Relaxed surfaces of Sc3Te2Se2 (C2/m)

Miller indices refer to the conventional cell with roughly a = 13.1 Å, b = 3.9 Å, c = 7.0 Å, beta = 99.0°. A slab's termination, or an adsorbate's site, needn't be the most stable one. Unless it was free, the lattice is the bulk crystal's, which may come from another functional.

A (31-1) slab (12 Sc, 8 Se and 8 Te atoms), relaxed in r2SCAN:
28
Lattice="8.045 0 0 3.7589 7.96 0 0 0 23.3715" pbc="T T F"
Te 5.934 6.013 6.942
Te 1.931 2.015 7.291
Se 6.178 1.857 7.527
Se 9.762 6.051 7.535
Sc 4.13 0.031 7.635
Sc 7.902 4.051 7.744
Sc 3.745 7.847 7.776
Te 3.965 4.038 10.174
Sc 1.893 2.005 10.282
Sc 6.047 2.007 10.278
Se 7.985 3.947 10.346
Sc 9.892 5.973 10.285
Se 8.009 0.038 10.367
Te 7.735 7.924 10.407
Se 1.902 2.012 13.026
Se 9.923 5.921 13.004
Te 5.911 5.995 12.964
Sc 3.84 3.952 13.094
Sc 7.994 3.954 13.089
Sc 3.754 7.946 13.087
Te 5.922 1.921 13.197
Sc 1.985 1.908 15.627
Sc 9.901 6.072 15.596
Sc 5.757 5.928 15.736
Se 3.709 4.102 15.844
Se 3.884 7.868 15.836
Te 7.956 3.944 16.08
Te 7.712 7.906 16.43

A (31-1) slab with ScSe2 beyond the crystal's formula (22 Sc, 16 Se and 14 Te atoms), relaxed in r2SCAN:
52
Lattice="9.0406 0 0 -1.4124 14.1668 0 0 0 23.3715" pbc="T T F"
Te 1.075 6.133 6.94
Te -1.122 11.77 7.149
Te 4.73 4.397 7.37
Se 2.677 0.987 7.538
Se 8.346 2.733 7.546
Se 3.182 9.651 7.508
Se 6.395 7.694 7.576
Sc 1.933 3.521 7.697
Sc 5.696 10.138 7.719
Sc 0.265 0.324 7.8
Sc 7.508 5.263 7.831
Sc 3.715 7.07 7.813
Te 0.235 8.8 10.093
Sc -0.588 11.595 10.147
Sc 2.774 0.812 10.248
Te 5.529 1.656 10.188
Sc 2.919 9.783 10.178
Se 0.086 0.065 10.345
Sc 8.213 2.655 10.315
Se 1.996 12.328 10.271
Sc 4.71 4.427 10.381
Se 7.347 5.243 10.439
Se 3.881 7.087 10.426
Sc 6.536 7.822 10.354
Te 5.682 10.631 10.429
Te 1.923 3.619 10.48
Te 1.093 6.172 12.943
Se 2.894 9.717 12.945
Se -0.571 11.561 12.932
Te 4.852 13.185 12.892
Se 8.101 2.571 13.026
Sc 0.239 8.982 13.017
Sc 2.065 12.376 12.99
Sc 5.413 1.825 13.124
Se 4.78 4.476 13.1
Sc 7.603 14.148 13.057
Te 2.658 0.98 13.183
Sc 7.364 5.208 13.225
Sc 3.856 7.02 13.194
Te 6.54 8.004 13.278
Sc -0.733 11.54 15.54
Sc 7.923 2.312 15.571
Sc 3.061 9.733 15.559
Sc 1.079 6.665 15.652
Sc 4.842 13.282 15.674
Se 5.511 1.65 15.833
Se 0.381 9.109 15.796
Se 7.47 14.071 15.826
Se 3.593 7.153 15.864
Te 2.046 12.407 16.002
Te 7.897 5.034 16.222
Te 5.7 10.671 16.431

A (31-1) slab with ScSe2 beyond the crystal's formula (22 Sc, 16 Se and 14 Te atoms), relaxed in r2SCAN:
52
Lattice="8.045 0 0 -0.5272 15.92 0 0 0 26.1542" pbc="T T F"
Te 5.716 9.509 7.217
Se 1.711 6.144 7.572
Se 1.74 9.975 7.583
Sc 0.016 8.111 7.797
Sc 3.419 8.087 7.862
Te 4.083 0.051 9.661
Te 3.918 3.947 10.124
Te 7.627 12.084 10.096
Se 7.938 0.074 10.304
Se 0.02 3.791 10.335
Sc 1.78 5.88 10.309
Sc 5.63 9.98 10.27
Sc 1.776 10.142 10.286
Se 3.785 11.935 10.3
Se 3.652 8.033 10.404
Sc 1.899 1.849 10.509
Sc 6.054 1.965 10.478
Te 7.758 7.953 10.52
Sc 5.53 14.051 10.464
Te 1.642 14.023 12.883
Te 5.863 5.96 12.995
Sc 3.715 11.963 13.034
Sc 0 0 13.077
Se 1.898 1.988 13.101
Sc -0.076 3.958 13.095
Sc 3.803 3.957 13.12
Se 1.875 5.89 13.083
Sc 3.759 7.96 13.077
Se 5.643 10.03 13.071
Sc 7.594 11.962 13.059
Se 5.62 13.932 13.053
Te 1.654 9.96 13.159
Te 5.876 1.897 13.272
Te -0.24 7.967 15.634
Sc 5.619 14.071 15.645
Sc 1.988 1.869 15.69
Sc 1.463 13.955 15.676
Se 3.866 7.887 15.751
Sc 5.738 10.04 15.845
Se 7.498 12.129 15.819
Se 3.733 3.985 15.854
Sc 5.742 5.778 15.868
Sc 1.887 5.94 15.884
Se -0.42 15.846 15.85
Te 3.599 11.973 16.03
Te -0.109 3.836 16.058
Te 3.434 15.869 16.494
Sc 4.098 7.833 18.292
Sc 7.502 7.809 18.358
Se 5.778 5.945 18.571
Se 5.807 9.776 18.582
Te 1.802 6.411 18.938

A (31-1) slab with Sc2Se4Te2 beyond the crystal's formula (26 Sc, 20 Se and 18 Te atoms), relaxed in r2SCAN:
64
Lattice="8.045 0 0 -0.5272 15.92 0 0 0 26.1542" pbc="T T F"
Te 5.924 5.955 6.781
Te 1.829 2.039 7.302
Se 1.873 9.581 7.431
Te 5.747 9.821 7.362
Se 5.966 14.068 7.42
Se 5.982 2.197 7.624
Sc -0.171 7.899 7.606
Sc 7.682 0.336 7.689
Se 1.739 5.943 7.658
Sc 3.787 7.775 7.714
Sc 7.843 4.057 7.75
Sc 5.525 13.943 9.865
Sc 1.793 10.008 10.03
Te -0.305 12.004 10.139
Sc 1.967 1.929 10.219
Sc 5.686 9.97 10.189
Se 3.784 11.873 10.246
Te 3.404 15.853 10.169
Se 7.902 0.102 10.337
Sc 5.88 1.986 10.255
Te 3.913 4.055 10.285
Se 3.707 7.986 10.347
Se -0.044 3.924 10.386
Sc 1.795 5.968 10.353
Te 7.753 7.926 10.429
Sc 3.726 11.979 12.939
Te 1.685 9.939 13.001
Se 5.635 10.013 13.032
Sc 7.604 11.952 13.021
Te 1.602 13.996 12.981
Sc 0 0 13.077
Se 1.813 2.039 13.087
Sc -0.086 3.968 13.133
Se 1.883 5.907 13.122
Sc 3.759 7.96 13.077
Se 5.705 13.881 13.068
Te 5.916 1.924 13.174
Sc 3.792 3.941 13.215
Te 5.833 5.981 13.153
Te -0.235 7.994 15.725
Se 3.811 7.934 15.807
Sc 5.723 9.952 15.801
Se 7.562 11.996 15.768
Se -0.384 15.818 15.818
Se 3.734 4.047 15.908
Te 3.604 11.865 15.869
Sc 1.638 13.934 15.899
Sc 5.551 13.991 15.935
Te 4.114 0.067 15.986
Te 7.823 3.916 16.015
Sc 1.832 5.95 15.965
Sc 5.724 5.912 16.124
Sc 1.992 1.977 16.289
Sc 3.731 8.145 18.44
Sc -0.325 11.863 18.404
Sc 7.689 8.021 18.549
Se 5.779 9.977 18.496
Se 1.536 13.723 18.531
Sc -0.164 15.584 18.465
Se 1.552 1.852 18.734
Se 5.645 6.339 18.724
Te 1.77 6.099 18.792
Te 5.689 13.881 18.852
Te 1.593 9.965 19.373

A (31-1) slab with ScSe2 beyond the crystal's formula (13 Sc, 10 Se and 8 Te atoms), relaxed in r2SCAN:
31
Lattice="8.045 0 0 3.7589 7.96 0 0 0 26.1542" pbc="T T F"
Te 1.976 1.569 7.208
Se 9.776 6.164 7.549
Se 6.051 2.018 7.581
Sc 7.729 0.131 7.841
Sc 4.319 0.157 7.77
Te 3.935 4.064 10.137
Sc 1.884 2.008 10.262
Sc 6.077 2.13 10.297
Se 8.058 3.931 10.321
Sc 9.84 5.943 10.296
Se 7.966 0.07 10.391
Te 7.747 7.946 10.496
Te 5.861 5.988 12.995
Sc 0 0 13.077
Se 1.874 2.038 13.066
Sc 3.8 3.965 13.099
Sc 8.004 3.995 13.055
Se 9.93 5.922 13.088
Te 5.943 1.972 13.159
Te 4.057 0.014 15.658
Se 3.746 4.029 15.833
Se 3.838 7.89 15.763
Sc 1.964 2.017 15.858
Sc 5.727 5.83 15.857
Sc 9.92 5.952 15.892
Te 7.869 3.896 16.017
Sc 4.075 7.829 18.313
Sc 7.484 7.803 18.384
Se 2.028 1.796 18.605
Se 5.753 5.942 18.573
Te 9.828 6.391 18.946

A (31-1) slab with Se2 beyond the crystal's formula (24 Sc, 18 Se and 16 Te atoms), relaxed in r2SCAN:
58
Lattice="8.045 0 0 -0.5272 15.92 0 0 0 26.1542" pbc="T T F"
Te 5.721 6.217 6.665
Te 5.647 9.992 7.409
Se 6.842 2.188 7.466
Se 1.766 9.766 7.487
Se 1.614 6.041 7.602
Sc -0.261 8.09 7.596
Sc 3.658 7.958 7.722
Sc 7.496 4.513 7.919
Te 3.495 15.845 9.684
Sc 6.119 1.891 9.919
Te 3.896 3.927 10.098
Sc 1.754 10.082 10.116
Te -0.378 12.11 10.124
Sc 1.85 5.967 10.332
Se 3.67 8.039 10.349
Sc 5.625 10.038 10.26
Se 7.471 15.911 10.341
Sc 1.951 1.766 10.443
Se 0.072 3.871 10.424
Te 7.725 7.954 10.408
Se 3.746 11.947 10.363
Sc 5.52 14.034 10.49
Te 5.905 1.926 12.974
Sc 7.632 11.94 13.034
Sc 0 0 13.077
Se 1.89 2.01 13.057
Sc 3.866 3.947 13.078
Sc -0.115 3.98 13.121
Se 1.904 5.888 13.077
Te 5.883 5.997 13.08
Sc 3.759 7.96 13.077
Te 1.634 9.923 13.074
Se 5.614 10.032 13.077
Sc 3.651 11.973 13.076
Se 5.628 13.91 13.097
Te 1.613 13.994 13.18
Sc 1.998 1.886 15.665
Te -0.207 7.966 15.747
Se 7.446 12.049 15.73
Sc 5.567 14.153 15.711
Se 0.047 0.009 15.813
Se 3.772 3.973 15.791
Se 3.848 7.881 15.805
Sc 5.668 9.953 15.822
Sc 1.893 5.882 15.894
Te 7.896 3.81 16.031
Sc 5.764 5.838 16.038
Te 3.622 11.993 16.056
Sc 1.399 14.029 16.235
Te 4.023 0.075 16.47
Sc 0.022 11.407 18.235
Sc 3.86 7.962 18.432
Sc 7.779 7.83 18.558
Se 5.904 9.879 18.552
Te 1.871 5.928 18.745
Se 5.752 6.154 18.667
Se 0.676 13.732 18.688
Te 1.797 9.703 19.489
